Relaxed surfaces of ZnMoTeO6 (P21212)

Miller indices refer to the conventional cell with roughly a = 5.0 Å, b = 5.3 Å, c = 8.9 Å. A slab's termination, or an adsorbate's site, needn't be the most stable one. Unless it was free, the lattice is the bulk crystal's, which may come from another functional.

A (001) slab with H added as an adsorbate (1 H, 2 Mo, 12 O, 2 Te and 2 Zn atoms, net moment 1 μB), relaxed in r2SCAN+rVV10 with the first 10 atoms held:
19
Lattice="5.0186 0 0 0 5.2413 0 0 0 22.1204" pbc="T T F"
O 0.762 1.491 6.044
O 4.256 3.751 6.044
Mo 0 2.621 7.067
Te 2.509 0 7.631
O 3.683 1.691 7.975
O 1.336 3.55 7.975
O 1.386 0.91 8.87
O 3.633 4.331 8.87
Zn 2.509 2.621 9.594
Zn 0 0 10.026
O 4.017 1.769 10.589
O 1.324 3.521 10.966
O 3.954 4.276 11.624
O 1.11 0.851 11.667
Te 4.993 2.501 12.01
Mo 2.329 4.838 12.436
O 3.278 1.045 13.362
O 1.897 3.809 13.715
H 2.732 1.725 13.786

A (001) slab with H added as an adsorbate (1 H, 2 Mo, 12 O, 2 Te and 2 Zn atoms, net moment 1 μB), relaxed in r2SCAN+rVV10 with the first 10 atoms held:
19
Lattice="5.0186 0 0 0 5.2413 0 0 0 22.1204" pbc="T T F"
O 0.762 1.491 6.044
O 4.256 3.751 6.044
Mo 0 2.621 7.067
Te 2.509 0 7.631
O 3.683 1.691 7.975
O 1.336 3.55 7.975
O 1.386 0.91 8.87
O 3.633 4.331 8.87
Zn 2.509 2.621 9.594
Zn 0 0 10.026
O 3.995 1.765 10.619
O 1.304 3.548 10.962
O 1.157 0.898 11.564
O 3.933 4.255 11.675
Te 5.014 2.505 12.014
Mo 2.314 4.896 12.426
O 3.196 1.128 13.405
O 1.558 4.115 13.723
H 3.741 0.853 14.152

A (001) slab (2 Mo, 12 O, 2 Te and 2 Zn atoms), relaxed in r2SCAN+rVV10 with the first 10 atoms held:
18
Lattice="5.0186 0 0 0 5.2413 0 0 0 22.1204" pbc="T T F"
O 0.762 1.491 6.044
O 4.256 3.751 6.044
Mo 0 2.621 7.067
Te 2.509 0 7.631
O 3.683 1.691 7.975
O 1.336 3.55 7.975
O 1.386 0.91 8.87
O 3.633 4.331 8.87
Zn 2.509 2.621 9.594
Zn 0 0 10.026
O 3.897 1.712 10.749
O 1.123 3.533 10.75
O 1.176 0.932 11.643
O 3.842 4.311 11.646
Te 0.001 2.621 11.988
Mo 2.509 0.001 12.554
O 3.272 1.133 13.575
O 1.745 4.116 13.58

A (001) slab (2 Mo, 12 O, 2 Te and 2 Zn atoms), relaxed in HSE06+D4 with the first 10 atoms held:
18
Lattice="5.0186 0 0 0 5.2413 0 0 0 22.1204" pbc="T T F"
O 0.762 1.491 6.044
O 4.256 3.751 6.044
Mo 0 2.621 7.067
Te 2.509 0 7.631
O 3.683 1.691 7.975
O 1.336 3.55 7.975
O 1.386 0.91 8.87
O 3.633 4.331 8.87
Zn 2.509 2.621 9.594
Zn 0 0 10.026
O 3.909 1.714 10.749
O 1.11 3.527 10.749
O 1.191 0.942 11.662
O 3.828 4.299 11.662
Te 0 2.621 11.977
Mo 2.509 0 12.562
O 3.283 1.107 13.573
O 1.736 4.134 13.573

A (001) slab with H added as an adsorbate (1 H, 2 Mo, 12 O, 2 Te and 2 Zn atoms, net moment 1 μB), relaxed in HSE06+D4 with the first 10 atoms held:
19
Lattice="5.0186 0 0 0 5.2413 0 0 0 22.1204" pbc="T T F"
O 0.762 1.491 6.044
O 4.256 3.751 6.044
Mo 0 2.621 7.067
Te 2.509 0 7.631
O 3.683 1.691 7.975
O 1.336 3.55 7.975
O 1.386 0.91 8.87
O 3.633 4.331 8.87
Zn 2.509 2.621 9.594
Zn 0 0 10.026
O 4.03 1.775 10.586
O 1.319 3.52 10.974
O 3.943 4.257 11.628
O 1.121 0.86 11.667
Te 5 2.501 11.997
Mo 2.328 4.841 12.425
O 3.29 1.031 13.343
O 1.879 3.843 13.698
H 2.76 1.69 13.806
